Relaxed point defects in ZnTa2O6 (P-31m)

Each is one defect in a periodic cell, named by the atoms that it adds and removes. Nearby atoms may have rearranged, and its site needn't be the most stable one. Unless it was free, the lattice is the bulk crystal's, which may come from another functional.

One O vacancy (O47Ta16Zn8), relaxed in r2SCAN:
71
Lattice="-2.5938 4.4926 -8.9346 -5.1877 -8.9853 0 -12.9692 -13.4779 8.9346" pbc="T T T"
Zn -5.18 0.017 -8.92
O -3.474 2.93 -7.763
O -6.055 -1.714 -7.707
O -12.142 -9.036 -5.655
O -6.845 -5.995 -5.684
O -9.431 -7.383 -5.641
O -9.596 -4.501 -5.633
O -6.918 -3.026 -5.649
O -4.173 -1.582 -5.598
Zn -10.389 -8.961 -4.444
Zn -7.836 -4.503 -4.445
O -8.721 -6.059 -3.273
O -8.74 -2.924 -3.255
O -6.112 -1.595 -3.253
O -3.413 0.027 -3.288
O -11.338 -7.429 -3.235
O -5.99 -4.476 -3.238
Ta -2.637 -1.491 -2.361
Ta -12.993 -10.487 -2.325
Ta -10.425 -5.985 -2.322
Ta -5.218 -5.991 -2.329
Ta -15.595 -11.967 -2.093
Ta -13.011 -7.501 -2.052
Ta -7.828 -7.462 -2.116
Ta -5.213 -3 -2.055
O -14.831 -13.485 -1.161
O -14.688 -10.532 -1.165
O -9.481 -10.538 -1.156
O -7.068 -8.992 -1.185
O -9.509 -7.385 -1.167
O -6.892 -6.064 -1.16
O -17.266 -15.039 -1.142
O -12.11 -11.901 -1.146
O -12.263 -9.021 -1.112
O -4.435 -4.517 -1.135
Zn -5.357 -8.988 -0.063
Zn -12.994 -13.471 0.035
Zn -10.401 -9 0.065
O -16.33 -13.457 1.197
O -13.867 -11.812 1.166
O -11.249 -10.573 1.217
O -8.54 -8.966 1.202
O -11.271 -7.462 1.191
O -6.111 -7.417 1.176
O -8.654 -6.057 1.206
O -5.949 -4.483 1.213
O -3.482 -2.934 1.203
Ta -15.602 -15.029 2.12
Ta -7.742 -10.467 2.139
Ta -5.175 -5.997 2.113
Ta -12.93 -10.483 2.237
Ta -15.526 -12.003 2.33
Ta -10.333 -11.969 2.365
Ta -7.783 -7.465 2.352
Ta -18.171 -16.529 2.491
O -14.649 -16.374 3.305
O -12.002 -15.062 3.31
O -14.715 -13.453 3.266
O -9.408 -10.566 3.314
O -17.321 -17.996 3.436
O -11.991 -11.851 3.369
Zn -15.554 -17.986 4.506
Zn -12.978 -13.498 4.485
O -16.53 -16.406 5.69
O -13.898 -15.052 5.66
O -11.168 -13.46 5.676
O -13.927 -11.895 5.657
O -11.292 -10.583 5.713
O -8.603 -8.964 5.671
O -17.315 -20.911 7.792
O -14.703 -16.367 7.764
